Relaxed structures: Pt3Os on amorphous SiO2

The learned potential PET-MAD made the oxide and the electrode by melting and quenching. DFT then relaxed the atoms toward forces of 0.1 eV/Å.

A periodic stack of oxide and electrode (O68Os21Pt61Si34), relaxed in r2SCAN:
184
Lattice="10.5 0 0 0 10.5 0 0 0 25.2885" pbc="T T T"
Si 6.46 4.696 0.257
Si 3.682 5.764 0.327
O 8.807 2.471 0.385
O 2.793 4.414 0.567
O 5.18 5.468 0.803
O 5.283 9.632 0.808
Si 3.915 0.032 0.881
Si 0.167 6.985 0.882
O 9.052 7.168 0.915
O 7.859 9.865 0.886
O 0.452 5.393 0.96
O 2.666 9.556 1.147
O 0.743 2.725 1.216
O 3.157 6.938 1.273
Si 1.429 4.201 1.421
O 7.62 4.911 1.363
Si 9.747 2.248 1.68
Si 8.224 6.273 1.984
Si 2.494 8.202 2.008
O 3.997 1.143 2.068
O 0.91 7.837 2.056
O 9.624 0.704 2.24
Si 8.153 10.464 2.359
O 7.151 1.21 2.607
O 7.013 7.107 2.644
O 9.199 3.263 2.813
O 1.687 4.285 3.015
O 9.378 6.031 3.087
O 5.457 3.058 3.301
O 3.245 8.498 3.388
Si 4.277 1.886 3.49
O 7.847 9.394 3.548
Si 6.586 1.994 3.894
Si 7.109 7.982 4.01
O 2.896 2.293 4.197
Si 9.256 3.251 4.426
Si 1.713 3.399 4.377
O 5.341 1.058 4.516
O 5.592 8.027 4.593
O 0.266 2.671 4.699
Si 9.436 6.206 4.692
O 7.859 2.43 4.834
Si 3.94 8.095 4.799
O 8.197 7.242 5.015
O 9.086 4.677 5.159
O 0.438 6.588 5.155
O 3.173 6.718 5.236
O 2.015 4.441 5.549
O 3.587 9.258 5.846
Si 1.833 6.041 5.916
Pt 2.582 0.336 7.24
Pt 5.252 1.112 7.238
Pt 10.319 0.476 7.458
Pt 7.724 2.98 7.495
Pt 7.245 5.71 7.699
Pt 4.567 9.006 7.651
Pt 7.727 0.451 7.843
Pt 1.371 2.812 7.921
Pt 4.6 6.186 8.124
Pt 7.027 8.368 8.142
Pt 5.325 3.647 8.198
Pt 1.51 6.158 8.161
Pt 9.777 4.555 8.311
Pt 9.457 7.202 8.395
Pt 1.119 8.796 8.6
Os 3.586 1.803 9.135
Os 3.077 4.309 9.098
Os 1.338 0.721 9.457
Pt 5.643 10.494 9.539
Pt 9.439 2.118 9.568
Pt 9.122 9.662 9.601
Os 7.535 4.116 9.75
Pt 3.272 7.817 9.694
Os 7.484 6.782 10.044
Pt 0.745 4.231 10.509
Pt 0.649 7.015 10.679
Pt 5.615 2.565 10.804
Pt 5.437 5.37 10.756
Pt 3.292 10.195 10.865
Pt 5.457 8.184 11.129
Os 2.951 3.011 11.257
Os 0.69 9.619 11.29
Pt 2.864 5.584 11.4
Pt 9.095 5.301 11.552
Os 8.935 8.101 11.644
Pt 0.61 1.837 11.688
Pt 8.123 2.683 11.892
Pt 6.403 0.081 12.057
Pt 8.953 0.187 12.171
Os 7.045 6.604 12.508
Pt 2.555 8.114 12.457
Pt 4.216 1.262 12.739
Pt 4.709 3.84 13.12
Pt 0.756 6.126 13.185
Pt 4.642 6.495 13.269
Pt 1.854 0.153 13.419
Pt 10.134 3.583 13.547
Os 7.646 8.834 13.737
Pt 2.166 2.805 13.825
Pt 7.491 4.379 13.811
Pt 10.349 8.831 13.873
Pt 5.077 8.999 13.885
Pt 6.395 1.917 14.161
Os 8.927 6.669 14.165
Pt 9.93 1.037 14.564
Pt 2.778 5.204 14.715
Pt 2.293 8.632 15.02
Pt 4.033 0.505 15.236
Os 5.58 5.162 15.388
Pt 0.183 5.176 15.62
Pt 7.656 0.151 15.699
Os 4.108 3.068 15.676
Os 4.337 7.257 15.781
Pt 8.093 2.743 16.043
Os 1.555 0.535 16.089
Os 7.976 8.053 16.119
Os 8.05 5.454 16.168
Pt 0.141 2.511 16.703
Os 2.06 6.611 16.8
Pt 5.733 9.286 16.846
Pt 9.829 9.782 16.823
Pt 5.783 1.527 17.02
Os 6.169 6.729 17.321
Os 2.643 2.403 17.38
Pt 10.072 7.176 17.352
Os 1.583 8.896 17.447
Pt 6.374 4.042 17.636
Pt 3.849 4.905 17.59
Pt 3.517 0.042 17.852
Pt 1.244 4.532 18.047
Pt 9.111 4.312 18.069
Pt 3.873 7.891 18.282
O 7.462 9.824 19.452
O 9.27 1.242 19.782
O 6.618 6.923 19.845
O 1.661 1.538 19.975
O 6.814 1.959 20.239
O 4.248 2.243 20.239
Si 7.827 0.694 20.324
Si 6.959 8.485 20.277
O 1.274 5.279 20.532
Si 0.128 1.558 20.591
O 5.724 4.414 20.628
Si 5.609 2.807 20.916
Si 2.925 1.775 21.022
Si 6.402 5.81 21.118
O 10.457 3.049 21.275
O 5.893 9.152 21.366
O 8.084 8.252 21.484
O 0.232 0.342 21.634
Si 1.193 4.04 21.658
O 3.014 6.947 21.653
O 7.827 5.348 21.753
Si 1.521 6.378 21.754
O 7.828 0.272 21.924
O 2.453 3.062 21.904
O 3.277 0.525 21.982
O 0.547 7.619 22.067
O 5.489 6.62 22.196
Si 7.216 9.321 22.392
O 5.437 2.546 22.524
Si 4.101 7.208 22.825
O 1.257 5.162 22.859
Si 0.17 0.131 23.214
O 7.828 2.518 23.261
Si 8.363 5.406 23.291
O 3.928 8.774 23.295
Si 3.161 10.217 23.383
O 9.021 6.829 23.523
Si 10.229 7.852 23.458
O 9.67 9.389 23.544
O 1.588 10.063 23.702
O 10.296 1.585 23.821
Si 6.345 2.275 23.837
O 9.455 4.269 23.758
O 6.891 8.926 23.918
Si 9.168 2.709 24.117
O 3.728 6.264 24.082
O 7.028 5.343 24.184
O 6.339 0.791 24.414
O 3.704 0.599 24.651
O 0.68 7.555 24.738
O 6.007 3.202 25.121
Si 6.594 9.911 25.184

A periodic stack of oxide and electrode (O68Os21Pt61Si34), relaxed in r2SCAN:
184
Lattice="10.5 0 0 0 10.5 0 0 0 27.1402" pbc="T T T"
O 4.665 4.768 0.23
Si 2.873 7.907 0.282
Si 4.518 3.208 0.627
O 8.716 3.318 0.65
O 6.03 2.621 0.722
Si 10.101 4.188 0.777
Si 5.243 6.122 0.903
O 6.53 9.382 0.934
O 0.917 3.298 1.095
O 4 7.126 1.14
O 2.101 8.893 1.288
Si 7.484 2.609 1.462
O 7.883 1.061 1.697
O 1.839 0.977 1.751
O 3.53 3.074 1.916
O 9.856 5.217 2.001
Si 1.981 2.553 2.058
O 6.094 5.715 2.221
Si 7.284 10.128 2.154
Si 1.853 10.005 2.416
O 8.464 9.134 2.609
O 7.22 3.372 2.87
O 0.454 9.677 3.131
Si 6.741 4.823 3.414
O 6.262 10.383 3.38
Si 9.663 5.7 3.531
O 1.603 2.86 3.598
O 10.04 7.258 3.599
Si 9.691 8.813 3.602
O 3.002 10.024 3.554
O 8.104 5.511 3.982
O 4.082 6.867 4.103
O 5.549 4.633 4.514
O 0.235 4.943 4.484
O 9.81 1.285 4.786
Si 1.432 3.912 4.814
Si 4.241 5.474 4.992
Si 6.011 10.248 4.974
O 2.873 4.616 5.087
O 9.254 9.231 5.115
Si 3.143 10.264 5.149
O 5.809 8.661 5.318
O 4.603 0.486 5.357
Si 4.453 7.77 5.451
Si 8.922 0.206 5.675
O 7.32 0.393 5.732
O 1.851 0.555 5.706
O 3.245 8.786 5.835
Si 0.516 1.435 5.922
O 0.944 2.982 6.072
O 4.572 6.387 6.347
O 9.934 0.609 6.982
Pt 2.173 7.214 8.429
Pt 8.585 8.319 8.749
Pt 2.032 4.573 8.81
Pt 10.224 6.26 8.835
Pt 4.675 10.495 8.825
Pt 6.025 8.122 8.914
Pt 3.348 2.228 8.978
Pt 2.049 10.288 8.97
Os 9.897 0.052 9.121
Pt 7.247 0.215 9.065
Pt 7.004 2.969 9.152
Pt 7.402 5.732 9.193
Pt 9.377 3.955 9.355
Pt 0.83 2.133 9.517
Pt 4.496 5.917 9.473
Os 3.721 8.388 10.068
Pt 0.527 8.467 10.147
Pt 8.802 1.778 10.769
Pt 5.454 1.725 10.876
Pt 3.499 3.917 10.974
Pt 2.181 6.52 10.971
Os 5.722 9.618 11.14
Pt 8.467 9.628 11.149
Pt 8.983 6.799 11.197
Pt 3.264 0.149 11.314
Pt 0.769 4.175 11.287
Pt 6.133 4.313 11.305
Pt 6.091 6.954 11.387
Pt 0.505 0.243 11.575
Os 8.719 4.318 11.921
Pt 2.258 2.317 12.766
Pt 7.185 2.243 12.897
Pt 10.156 2.441 13.009
Pt 10.022 8.469 13.033
Os 4.697 3.148 13.226
Pt 2.493 5.089 13.156
Pt 4.583 8.205 13.156
Pt 7.23 8.654 13.225
Pt 5.04 0.436 13.289
Pt 2.039 7.659 13.33
Os 7.653 6.074 13.441
Os 5.192 5.538 13.471
Pt 10.336 5.779 13.579
Pt 2.132 10.23 13.601
Pt 8.871 0.283 13.689
Pt 8.578 3.884 14.632
Pt 3.375 1.705 15.134
Pt 1.072 3.762 15.139
Os 8.829 7.6 15.231
Pt 0.574 1.101 15.285
Pt 6.168 2.02 15.406
Os 3.638 4.589 15.377
Pt 6.034 7.321 15.37
Pt 0.68 8.926 15.471
Pt 6.29 9.897 15.47
Os 1.641 6.301 15.56
Pt 3.652 8.958 15.565
Pt 6.266 4.656 15.712
Os 8.419 0.743 16.062
Os 9.781 5.391 16.42
Os 4.007 6.563 16.791
Pt 9.812 2.779 16.94
Os 4.681 0.498 17.129
Os 2.247 0.053 17.165
Os 4.473 3.053 17.198
Os 7.612 6.538 17.243
Os 7.97 9.119 17.423
Pt 1.899 2.679 17.464
Os 10.028 7.686 17.533
Os 2.006 8.048 17.541
Pt 10.185 10.46 17.772
Pt 1.429 5.398 17.994
Pt 7.946 4.182 18.101
Os 5.594 5.286 18.343
Pt 8.165 1.559 18.534
Pt 5.932 7.901 18.604
Pt 3.718 9.341 19.03
Pt 6.219 10.476 19.038
Pt 5.979 2.819 19.231
Pt 3.59 1.427 19.271
Pt 3.456 4.087 19.331
Pt 3.549 6.713 19.301
O 9.845 7.314 19.805
O 0.27 1.855 20.48
O 10.262 4.628 20.638
O 1.021 9.612 20.798
Si 9.722 6.104 21
Si 10.447 8.383 20.967
Si 10.183 3.138 21.31
Si 0.942 0.661 21.389
O 9.11 9.045 21.591
O 8.655 2.815 21.653
O 8.248 6.01 21.668
O 2.307 1.395 21.949
O 0.246 7.049 21.92
O 6.105 2.623 22.255
O 3.115 6.693 22.268
O 5.903 7.17 22.412
O 7.778 0.459 22.603
Si 7.607 2.043 22.588
O 10.458 0.485 22.687
O 0.559 3.216 22.686
O 2.982 4.069 22.683
Si 9.113 10.09 22.819
Si 2.085 2.722 22.921
Si 7.204 6.307 22.881
Si 4.44 7.256 23.101
Si 2.874 5.511 23.439
O 6.577 4.967 23.51
Si 6.192 3.436 23.706
O 4.189 8.736 23.68
O 7.575 2.64 24.129
O 7.98 7.061 24.07
O 4.197 6.079 24.257
O 9.159 9.392 24.25
O 2.428 2.23 24.417
O 1.628 5.474 24.473
O 4.92 3.123 24.614
O 4.356 0.505 24.927
Si 8.965 7.965 24.969
Si 3.857 2.012 25.139
Si 4.493 9.415 25.117
O 10.378 7.244 25.158
O 6.01 9.059 25.537
Si 0.841 6.108 25.761
O 3.498 8.833 26.246
O 8.335 8.271 26.425
O 10.45 4.997 26.548
O 3.689 2.338 26.694
O 1.875 6.807 26.786
Si 6.774 8.408 26.806
O 6.251 6.902 27.057

A periodic stack of oxide and electrode (O68Os21Pt61Si34), relaxed in r2SCAN:
184
Lattice="10.5 0 0 0 10.5 0 0 0 28.0541" pbc="T T T"
O 5.286 1.801 0.01
O 8.239 8.66 0.705
Si 9.608 7.793 0.824
O 3.248 0.529 1.046
Si 6.759 9.224 0.963
Si 5.876 1.655 1.504
O 0.108 8.85 1.486
O 6.665 0.246 1.606
O 9.825 6.438 1.72
O 6.186 8.098 1.95
O 6.501 3.103 2.023
O 1.038 0.578 2.168
O 2.001 6.31 2.249
O 4.203 4.695 2.297
Si 2.606 0.932 2.509
O 4.59 1.925 2.579
Si 0.084 9.917 2.672
Si 0.474 5.924 2.765
Si 5.119 3.489 2.877
O 0.43 4.318 2.981
Si 3.367 5.904 3.042
O 9.121 0.006 3.147
O 2.203 2.383 3.203
O 4.399 7.098 3.389
Si 5.906 7.677 3.452
O 3.18 10.352 3.607
Si 0.879 3.053 3.898
O 0.697 9.233 3.999
O 10.008 2.221 4.154
O 0.153 6.592 4.2
O 6.946 6.617 4.158
O 6.098 9.024 4.349
O 5.309 3.773 4.429
Si 9.045 0.957 4.485
O 2.838 5.435 4.473
O 7.492 1.372 4.844
Si 3.465 10.341 5.205
O 4.618 1.014 5.324
O 1.442 3.444 5.383
Si 0.571 9.63 5.559
O 9.774 0.124 5.705
Si 6.162 1.269 5.826
Si 2.307 4.742 5.812
Si 7.294 6.43 5.76
Si 10.498 6.692 5.803
O 1.989 10.382 5.938
Si 5.304 4.023 6.033
Si 5.833 9.005 5.961
O 4.2 9.076 5.982
O 8.896 6.319 6.07
O 6.418 5.172 6.289
O 0.285 8.218 6.316
O 3.757 4.34 6.535
O 1.183 5.752 6.476
O 6.613 7.716 6.533
O 5.976 2.659 6.636
O 6.475 10.361 6.639
Pt 7.742 0.05 8.77
Pt 3.53 0.166 9.166
Pt 6.97 4.062 9.204
Pt 4.742 5.387 9.345
Pt 6.998 6.786 9.297
Pt 3.452 3.008 9.4
Pt 9.242 5.361 9.363
Pt 9.231 2.585 9.48
Pt 3.394 7.678 9.49
Pt 9.218 8.294 9.49
Pt 5.827 1.674 9.67
Pt 0.927 6.761 9.908
Pt 5.671 9.156 9.922
Pt 0.994 4.116 9.988
Pt 1.29 1.536 10.078
Pt 1.254 9.327 10.075
Os 9.673 0.202 10.26
Pt 2.903 5.455 11.153
Os 7.363 0.192 11.341
Os 3.867 1.302 11.386
Os 7.412 2.894 11.457
Os 7.419 8.096 11.538
Os 4.926 7.104 11.599
Os 3.602 9.324 11.566
Pt 4.927 3.658 11.675
Os 9.631 4.101 11.745
Pt 7.289 5.497 11.672
Pt 9.655 6.814 11.962
Pt 1.512 0.444 12.538
Pt 9.383 1.56 12.512
Pt 2.361 3.09 12.575
Pt 1.527 8.128 12.556
Pt 9.393 9.413 12.661
Os 6.099 1.576 13.172
Pt 1.237 5.559 13.197
Pt 6.262 9.547 13.393
Pt 4.095 5.37 13.621
Os 3.891 0.294 13.719
Os 6.448 4.043 13.711
Os 4.013 8.102 13.749
Pt 6.433 6.893 13.816
Pt 8.754 5.218 13.973
Pt 0.152 3.278 14.088
Pt 10.288 7.488 14.565
Pt 10.135 0.565 14.897
Os 2.074 1.634 14.936
Pt 8.152 2.454 14.857
Pt 1.854 9.419 14.925
Pt 4.565 2.621 15.14
Pt 8.289 9.123 15.118
Pt 2.339 6.834 15.44
Pt 2.341 4.22 15.456
Pt 6.509 0.626 15.806
Pt 5.521 8.576 15.841
Pt 10.326 5.324 16.134
Pt 4.821 6.051 16.11
Pt 7.558 6.259 16.148
Pt 3.893 0.202 16.407
Pt 6.527 3.888 16.409
Pt 10.324 2.658 16.741
Os 10.297 8.515 16.874
Os 1.218 0.388 17.081
Os 2.751 2.451 17.281
Pt 9.191 0.305 17.421
Pt 2.413 8.65 17.481
Os 5.212 2.095 17.717
Pt 7.713 8.69 17.688
Os 1.136 6.536 17.995
Os 9.202 6.62 18.148
Pt 5.033 9.032 18.37
Os 10.309 4.411 18.56
Pt 3.721 6.697 18.598
Pt 6.392 6.707 18.599
Pt 6.9 0.417 18.66
Pt 7.729 4.455 18.749
Pt 2.408 4.442 18.831
Pt 5.069 4.496 18.84
Pt 2.984 0.187 19.047
Pt 8.959 2.183 19.241
Pt 1.101 2.11 19.301
Os 6.416 2.534 19.76
Pt 3.83 2.417 19.965
O 9.562 8.96 20.595
O 1.936 8.257 21.188
O 7.525 7.433 21.468
Si 0.482 8.92 21.484
O 4.754 8.016 21.699
O 0.805 10.492 21.685
O 3.13 6.029 21.882
Si 8.686 8.482 21.927
Si 3.177 7.64 22.044
O 5.704 5.564 22.14
Si 6.083 7.157 22.193
O 1.411 2.368 22.572
O 10.143 8.132 22.691
O 3.702 3.696 22.778
Si 4.238 5.218 22.758
Si 0.926 0.886 22.995
O 7.919 9.45 23.014
Si 2.264 3.397 23.486
O 2.93 7.961 23.629
O 1.418 4.748 23.825
O 6.339 7.555 23.751
O 10.1 0.831 23.987
O 1.857 0.147 24.146
O 4.261 5.815 24.28
Si 7.211 8.789 24.34
O 2.571 2.693 24.899
Si 3.465 7.095 24.91
O 10.311 6.431 25.1
O 6.187 9.761 25.143
Si 0.566 0.182 25.18
Si 1.073 5.423 25.279
O 8.332 8.198 25.352
O 0.192 9.211 25.706
O 2.269 6.413 25.768
Si 9.832 7.818 25.823
O 4.301 8.057 25.898
O 0.751 1.343 26.314
Si 1.706 2.681 26.266
O 0.934 4.132 26.312
Si 5.076 9.421 26.294
O 3.998 0.121 26.552
O 2.809 2.455 27.42
O 9.945 7.386 27.372
Si 3.797 1.212 27.744
O 5.887 9.201 27.673
